Relaxed surfaces of Zr2NiP (P21/m)

Miller indices refer to the conventional cell with roughly a = 5.2 Å, b = 3.6 Å, c = 7.5 Å, beta = 110.2°. A slab's termination, or an adsorbate's site, needn't be the most stable one. Unless it was free, the lattice is the bulk crystal's, which may come from another functional.

A (012) slab (6 Ni, 6 P and 12 Zr atoms), relaxed in RPBE:
24
Lattice="5.292 0 0 -2.6111 10.1815 0 0 0 20.9585" pbc="T T F"
P 2.624 8.728 7.514
Ni 1.347 3.619 7.672
Zr 0.021 1.152 7.849
Zr 1.329 6.304 7.824
P 2.733 1.786 8.172
Ni -1.329 6.968 8.285
Zr 0.053 9.258 8.253
Zr 4.031 4.291 8.373
Ni 1.402 0.973 9.989
P 2.629 6.062 10.074
Zr 1.311 3.674 10.179
Zr 2.648 8.759 10.257
Zr 0.033 6.714 10.702
Zr 3.981 1.618 10.78
P 0.052 9.411 10.884
Ni 3.89 4.319 10.969
Zr 1.261 1.001 12.586
Zr 2.628 6.215 12.705
Ni -1.282 8.505 12.674
P 2.559 3.506 12.786
Zr -0.021 4.14 13.109
Zr 1.352 9.17 13.135
Ni 3.945 1.672 13.286
P 0.057 6.746 13.445

A (012) slab with N added as an adsorbate (1 N, 6 Ni, 6 P and 12 Zr atoms), relaxed in RPBE with the first 12 atoms held:
25
Lattice="5.292 0 0 -2.6111 10.1815 0 0 0 20.9585" pbc="T T F"
P 2.624 8.728 6.264
Ni 1.347 3.619 6.422
Zr 0.021 1.152 6.599
Zr 1.329 6.304 6.574
P 2.733 1.786 6.922
Ni -1.329 6.968 7.035
Zr 0.053 9.258 7.003
Zr 4.031 4.291 7.123
Ni 1.402 0.973 8.739
P 2.629 6.062 8.824
Zr 1.311 3.674 8.929
Zr 2.648 8.759 9.007
Zr 0.043 6.709 9.446
Zr 3.983 1.639 9.526
Ni 3.883 4.315 9.694
P 0.07 9.427 9.654
Ni -1.257 8.409 11.358
Zr 1.271 0.943 11.486
P 2.565 3.495 11.515
Zr 2.645 6.172 11.453
Zr -0.036 4.117 11.818
Zr 1.37 9.12 11.96
Ni 3.855 1.795 12.193
P 0.07 6.681 12.194
N 5.007 0.53 12.739

A (012) slab with O added as an adsorbate (6 Ni, 1 O, 6 P and 12 Zr atoms), relaxed in RPBE with the first 12 atoms held:
25
Lattice="5.292 0 0 -2.6111 10.1815 0 0 0 20.9585" pbc="T T F"
P 2.624 8.728 6.264
Ni 1.347 3.619 6.422
Zr 0.021 1.152 6.599
Zr 1.329 6.304 6.574
P 2.733 1.786 6.922
Ni -1.329 6.968 7.035
Zr 0.053 9.258 7.003
Zr 4.031 4.291 7.123
Ni 1.402 0.973 8.739
P 2.629 6.062 8.824
Zr 1.311 3.674 8.929
Zr 2.648 8.759 9.007
Zr 0.048 6.715 9.45
Zr 3.979 1.621 9.521
P 0.053 9.43 9.649
Ni 3.894 4.322 9.697
Ni -1.265 8.406 11.348
Zr 1.232 0.924 11.465
P 2.594 3.463 11.505
Zr 2.638 6.177 11.451
Zr 0 4.14 11.808
Zr 1.347 9.132 11.941
Ni 3.842 1.741 12.149
P 0.073 6.709 12.202
O 5.045 0.469 12.837
